Relaxed structures: amorphous Si49Al31La20 oxide

A learned potential made each cell by melting and quenching, and set its density. DFT then relaxed only the atoms.

A cell of the glass (Al9La5O49Si14), relaxed in r2SCAN:
77
Lattice="10.2893 0 0 0 10.2893 0 0 0 10.2893" pbc="T T T"
O 4.98 6.036 0.032
O 5.694 8.475 0.286
O 5.126 0.729 0.378
Al 1.274 1.276 0.45
Si 6.32 9.952 0.439
Al 9.037 10.029 0.411
Si 1.207 4.785 0.632
La 8.259 3.491 0.663
O 8.423 5.763 0.744
O 9.861 1.255 0.808
O 2.792 5.029 0.874
O 9.573 8.425 0.871
O 0.67 6.319 0.983
O 2.327 10.232 1.161
O 2.448 2.389 1.299
Si 4.34 5.279 1.305
Si 9.405 6.878 1.294
Al 3.738 1.067 1.361
O 5.208 4.011 1.699
O 7.433 10.154 1.665
O 0.535 3.849 1.879
La 2.275 8.05 2.038
O 7.191 2.443 2.615
O 4.221 6.36 2.563
Si 1.724 2.996 2.691
O 4.408 1.536 2.885
O 9.296 6.984 2.927
Al 5.539 2.922 3.04
Al 7.677 0.844 3.217
O 6.663 7.082 3.278
O 4.276 8.717 3.348
O 2.521 4.105 3.505
O 1.455 1.704 3.604
Si 5.075 7.317 3.635
O 9.218 0.573 3.88
Si 8.088 6.691 3.953
O 1.387 9.265 4.253
O 8.288 5.127 4.418
O 6.493 0.563 4.507
Al 0.463 0.58 4.581
O 5.129 3.524 4.608
O 1.744 6.694 4.57
La 3.713 0.519 4.838
Al 1.949 4.968 4.887
O 4.939 6.946 5.194
O 8.329 7.587 5.28
O 0.405 4.111 5.37
Si 1.581 8.082 5.366
Si 9.134 4.533 5.685
Si 6.665 0.304 6.094
Si 4.446 3.663 6.051
O 1.156 0.824 6.213
O 3.108 4.651 6.178
O 2.884 8.511 6.282
O 3.674 2.251 6.442
O 8.268 3.371 6.392
O 5.353 9.617 6.353
O 0.376 8.012 6.493
Al 4.642 8.007 6.522
O 8.078 10.083 6.619
Si 9.144 7.292 6.652
O 9.371 5.708 6.781
O 6.372 1.647 6.947
O 5.648 4.064 7.097
La 1.537 2.801 7.434
Si 6.951 3.096 7.39
O 8.458 7.798 7.975
O 4.843 7.573 8.154
Al 8.435 9.507 8.184
La 1.749 9.37 8.417
O 7.464 3.152 8.9
O 9.928 9.872 9.02
O 1.892 1.24 9.1
O 0.782 4.081 9.562
O 7.496 10.097 9.573
Si 4.655 7.517 9.734
O 3.116 7.971 10.071

A cell of the glass (Al8La6O49Si14), relaxed in r2SCAN:
77
Lattice="10.3452 0 0 0 10.3452 0 0 0 10.3452" pbc="T T T"
Al 3.096 6.806 0.05
Si 0.979 2.602 0.214
O 0.734 4.273 0.263
La 5.779 9.327 0.297
La 1.527 9.964 0.601
O 3.884 5.447 0.755
Si 8.869 8.084 0.884
O 9.787 6.789 1.095
O 9.72 9.466 1.138
O 5.532 3.345 1.181
Si 6.534 2.12 1.308
O 2.748 8.139 1.264
O 1.312 1.863 1.616
Si 5.039 4.851 1.718
O 6.361 5.764 1.722
Al 0.149 5.393 1.825
O 5.795 0.835 2.083
O 7.747 8.271 2.084
O 7.806 2.262 2.317
O 5.237 8.19 2.392
O 9.369 4.305 2.455
Al 6.569 7.1 2.801
Al 3.591 8.436 2.84
O 1.365 5.588 3.041
O 4.479 4.69 3.238
O 3.661 10.207 3.228
La 8.515 10.339 3.338
Si 8.701 3.206 3.358
Si 5.018 0.72 3.58
O 9.681 2.079 3.988
O 0.491 9.98 4.009
La 1.744 1.717 4.129
O 2.821 7.577 4.082
O 4.491 2.137 4.164
Si 1.599 6.569 4.304
O 6.973 6.673 4.402
O 7.693 3.738 4.471
O 0.214 7.42 4.523
O 6.2 0.242 4.594
Al 4.414 3.822 4.716
Al 7.181 5.201 5.23
Si 0.08 8.898 5.152
O 8.839 9.158 5.431
O 2.883 3.642 5.648
O 1.784 5.899 5.773
O 2.524 0.6 5.881
O 5.621 4.451 5.917
O 0.838 9.039 6.6
Si 2.402 4.775 6.748
O 8.129 5.504 6.697
La 6.276 1.342 6.852
O 3.412 8.637 6.947
Si 2.261 9.787 6.917
O 5.621 7.069 7.18
Al 5.338 5.336 7.487
La 7.88 8.293 7.458
O 3.632 5.235 7.67
O 1.21 4.398 7.836
Si 4.663 8.195 7.844
O 8.083 0.374 7.948
O 4.415 1.774 8.013
O 5.744 9.416 8.043
O 8.185 3.051 8.058
Si 8.083 4.68 8.114
O 2.217 0.095 8.44
O 6.583 4.974 8.662
O 9.38 5.339 8.93
Si 3.33 1.248 9.043
Al 8.498 1.643 9.1
Si 0.652 5.2 9.14
O 4.22 7.765 9.361
O 1.559 6.465 9.548
O 2.289 2.374 9.615
O 8.023 8.213 9.834
O 10.056 1.848 9.889
O 3.9 0.39 10.296
O 7.119 1.453 10.294

A cell of the glass (Al10La6O52Si14), relaxed in r2SCAN:
82
Lattice="10.5154 0 0 0 10.5154 0 0 0 10.5154" pbc="T T T"
O 1.664 0.149 0.061
La 9.214 2.994 0.667
Si 0.5 5.84 0.804
O 9.83 6.942 0.802
O 3.183 2.402 0.9
O 1.891 6.626 0.903
O 7.308 7.697 0.947
O 3.479 8.76 1.094
O 5.469 10.405 1.121
Al 3.536 7.007 1.323
O 9.337 9.504 1.295
Al 2.037 1.129 1.503
Si 8.807 8.017 1.487
O 7.393 4.015 1.828
O 0.253 4.682 1.925
O 0.338 1.427 1.983
La 5.677 2.139 2
O 8.198 1.574 2.065
Si 4.291 9.786 2.087
Al 9.451 0.357 2.387
O 3.264 0.425 2.554
La 6.508 5.982 2.659
O 4.122 6.639 2.896
O 8.706 7.619 3.082
O 4.973 9.053 3.335
O 5.116 3.994 3.418
Al 0.805 4.685 3.679
O 2.434 4.138 3.797
O 9.089 10.273 3.992
O 0.275 6.299 4.219
O 6.34 1.58 4.323
Al 4.42 7.721 4.309
La 8.059 3.181 4.407
O 8.237 5.568 4.404
Si 9.281 6.797 4.379
Si 3.853 3.816 4.458
O 10.366 3.553 4.634
O 3.966 2.263 5.021
O 5.71 6.724 5.049
Si 9.431 9.684 5.424
Si 5.269 1.403 5.526
O 0.536 9.756 5.556
O 4.064 4.803 5.745
O 9.102 7.951 5.693
O 3.548 8.259 5.704
O 5.175 10.351 5.96
Si 5.364 5.644 6.221
O 6.621 4.57 6.297
Al 0.068 3.355 6.384
O 2.792 0.177 6.485
Si 1.21 0.267 6.604
O 0.671 1.763 6.627
Si 3.919 9.531 6.611
O 8.773 10.507 6.628
O 8.838 3.442 6.8
O 5.804 2.11 6.906
O 0.769 4.676 7.236
Si 7.718 4.392 7.5
O 5.165 6.195 7.717
Al 8.977 7.438 7.73
O 8.232 5.856 7.931
O 0.89 10.183 8.112
O 0.124 7.161 8.211
O 4.093 9.147 8.206
Al 8.618 0.082 8.376
Si 0.932 5.738 8.394
Si 6.158 2.047 8.47
O 2.433 6.332 8.59
O 8.278 8.809 8.61
O 7.068 3.443 8.726
O 7.009 0.713 8.864
Al 4.071 5.819 9.019
O 2.06 2.321 9.052
Al 0.89 1.038 9.256
O 9.648 1.239 9.356
O 4.84 1.958 9.425
La 2.066 8.622 9.501
O 3.848 4.256 9.643
Si 3.406 2.746 9.834
La 6.027 8.894 9.834
O 0.401 5.082 9.856
O 4.576 6.796 10.41

A cell of the glass (Al8La6O49Si14), relaxed in r2SCAN:
77
Lattice="10.3452 0 0 0 10.3452 0 0 0 10.3452" pbc="T T T"
Al 1.477 1.552 0.103
O 7.724 2.054 0.375
Al 3.55 3.818 0.414
O 5.213 3.351 0.603
La 7.945 9.812 0.596
Si 6.796 3.381 0.719
O 3.678 5.597 0.718
O 3.915 8.167 0.734
O 0.015 1.975 1.062
O 0.604 4.666 1.092
O 2.381 2.716 1.151
Si 0.254 6.236 1.195
O 7.235 7.536 1.41
Si 3.162 6.9 1.58
O 1.554 7.119 1.563
Al 8.771 2.323 1.948
Al 0.97 3.255 2.23
O 7.366 3.569 2.246
O 9.465 6.386 2.332
O 8.155 0.822 2.655
Si 8.139 7.255 2.738
O 8.737 8.764 3.048
O 9.733 3.223 3.136
O 3.62 6.775 3.072
O 0.196 0.312 3.388
O 2.83 0.12 3.746
O 1.973 3.398 3.71
Si 8.992 10.238 3.676
O 7.481 6.474 3.94
La 8.155 4.376 4.384
Si 1.406 0.265 4.472
O 5.436 0.776 4.451
Al 3.927 7.181 4.722
O 4.706 8.705 4.66
Si 4.155 10.194 4.753
O 8.432 0.087 5.181
Si 1.627 3.163 5.24
O 4.922 5.919 5.394
O 0.869 9.358 5.351
Al 6.764 0.689 5.538
O 1.15 1.568 5.47
O 0.205 6.637 5.531
O 7.125 2.434 5.725
O 0.287 4.032 5.69
O 2.607 7.436 5.881
Si 1.104 7.909 6.067
O 3.464 0.214 6.172
O 2.777 3.452 6.369
Si 0.175 5.406 6.602
O 6.676 4.681 6.927
Si 5.501 5.841 6.854
O 6.394 10.044 7.008
Si 6.955 3.051 7.241
O 9.165 5.303 7.41
O 0.318 8.316 7.439
La 9.875 0.519 7.47
O 6.011 7.319 7.454
O 1.353 5.391 7.721
Al 2.909 4.601 7.752
La 3.692 1.473 7.946
O 8.392 2.592 7.903
O 5.702 2.444 8.003
O 4.396 5.505 7.995
Si 5.868 8.883 7.982
O 4.354 9.242 8.631
O 0.861 1.766 8.78
O 3.019 3.538 9.117
Al 0.303 8.101 9.169
La 9.659 4.045 9.252
O 2.002 8.198 9.394
O 6.7 8.732 9.366
O 9.7 9.57 9.53
Si 3.222 9.071 9.856
La 5.942 6.465 10.108
O 10.032 6.712 10.084
O 2.749 0.264 10.164
O 7.384 4.633 10.157

A cell of the glass (Al9La5O49Si14), relaxed in r2SCAN:
77
Lattice="10.2893 0 0 0 10.2893 0 0 0 10.2893" pbc="T T T"
O 3.744 4.713 0.043
Al 6.773 2.321 0.213
O 8.838 5.488 0.201
O 4.552 9.093 0.459
O 8.46 2.282 0.581
O 5.84 1.01 0.688
Si 2.093 1.667 0.802
Si 6.043 9.733 0.809
O 6.076 3.795 0.93
O 2.284 7.797 0.909
O 0.588 2.2 1.178
O 2.387 0.149 1.293
Si 3.215 9.058 1.358
Si 3.156 4.308 1.488
O 3.08 2.687 1.588
Si 9.401 1.992 1.902
O 1.83 5.023 2.092
La 9.516 5.371 2.378
O 6.278 9.393 2.381
Si 5.808 4.104 2.539
O 9.329 0.563 2.589
O 4.308 4.834 2.581
O 3.714 8.712 2.911
O 9.205 3.21 2.973
O 6.886 5.238 2.965
O 5.765 2.796 3.433
Si 5.262 9.053 3.585
O 0.421 7.01 3.742
La 2.65 6.46 3.79
Al 8.902 0.171 4.234
O 5.714 7.652 4.19
Al 6.719 6.262 4.408
O 8.775 8.753 4.475
O 5.082 10.286 4.604
O 7.64 1.286 4.69
Al 5.923 1.581 4.69
O 8.47 6.208 4.742
Si 9.582 7.435 4.872
O 0.659 3.983 5.255
O 10.007 0.744 5.496
O 3.216 4.641 5.515
O 5.787 5.347 5.539
La 8.792 3.176 5.685
O 2.642 2.059 5.887
Si 2.032 3.536 5.959
O 3.688 7.018 6.065
O 5.824 2.34 6.294
Si 4.379 5.53 6.278
O 0.059 7.492 6.286
Si 10.139 0.611 7.101
La 3.387 9.06 7.263
O 1.426 0.327 7.478
O 9.663 2.067 7.643
O 1.914 3.576 7.612
Si 5.679 1.645 7.734
Al 2.505 1.809 7.728
O 9.202 9.658 7.747
O 5.836 8.283 7.83
O 4.155 1.033 7.907
O 4.669 5.272 7.868
Al 9.984 8.05 7.883
O 6.784 0.543 8.037
O 8.557 4.738 8.037
Al 7.32 9.188 8.423
O 8.46 7.384 8.538
Al 5.195 6.887 8.599
O 1.229 8.199 8.716
O 5.945 2.844 8.92
O 3.548 7.355 8.989
Si 8.098 5.866 9.102
La 0.185 3.745 9.234
O 6.429 5.88 9.436
O 2.132 1.912 9.515
Al 5.262 4.402 9.536
O 1.261 5.78 9.669
Si 2.049 7.144 9.663
O 7.161 9.097 10.168

A cell of the glass (Al10La6O52Si14), relaxed in r2SCAN:
82
Lattice="10.5154 0 0 0 10.5154 0 0 0 10.5154" pbc="T T T"
O 2.026 5.456 0.293
Si 9.48 3.688 0.42
O 2.828 7.998 0.428
O 6.748 6.833 0.525
Si 2.423 9.576 0.504
O 0.802 9.561 0.717
La 4.42 6.362 0.859
O 6.382 0.075 0.986
La 6.282 2.38 0.965
O 0.379 3.523 1.26
O 9.468 7.913 1.311
O 8.34 3.469 1.549
Si 1.636 4.544 1.543
O 3.163 10.438 1.597
O 2.993 3.718 1.914
Si 10.449 8.995 1.997
La 7.338 8.624 2.069
O 9.547 10.228 2.609
O 4.648 1.78 2.783
O 1.046 5.4 2.805
O 5.351 4.201 2.926
Al 4.057 0.068 3.059
Si 3.989 3.242 3.123
O 0.894 8.36 3.102
O 3.31 6.951 3.286
O 4.968 9.038 3.263
O 5.814 6.671 3.492
La 9.556 3.963 3.586
Al 1.587 6.892 3.661
Al 9.578 0.756 3.992
O 8.2 1.881 4.115
Si 6.088 5.157 4.12
Si 4.576 7.651 4.05
O 0.365 1.901 4.225
O 7.654 4.87 4.222
O 8.037 8.342 4.209
O 3.256 3.474 4.5
O 3.312 0.189 4.6
O 1.153 6.568 5.311
Al 6.997 1.625 5.381
O 6.883 10.413 5.447
O 5.313 4.915 5.488
Si 7.976 9.253 5.478
O 9.488 10.186 5.508
O 4.427 7.614 5.638
Al 1.105 2.39 5.735
O 5.332 2.11 5.885
O 0.553 4.056 5.869
Al 4.176 3.629 6.046
Si 2.974 0.422 6.121
Si 1.32 5.436 6.422
O 1.512 10.192 6.355
O 2.677 2.025 6.454
O 2.938 5.178 6.676
Si 0.013 0.007 6.808
O 7.957 8.463 6.881
O 10.478 1.628 6.954
O 7.571 2.309 6.959
Al 3.907 6.713 7.053
O 3.965 10.326 7.24
Al 5.92 2.13 7.619
O 5.009 3.641 7.809
La 9.217 3.723 7.787
O 0.539 5.683 7.815
O 2.939 7.918 7.977
O 10.056 9.538 8.004
Si 8.597 8.808 8.323
O 4.85 6.175 8.456
Si 3.63 9.315 8.488
Si 5.579 4.798 8.823
O 7.221 5.006 8.768
O 8.909 7.393 9.035
O 5.92 1.415 9.194
O 5.004 9.115 9.3
O 7.75 9.749 9.25
O 2.568 10.09 9.467
O 9.318 2.676 9.722
La 0.81 7.126 9.684
Al 6.202 10.282 9.766
Al 7.955 6.21 9.949
O 5.254 4.339 10.347
O 9.41 5.225 10.359
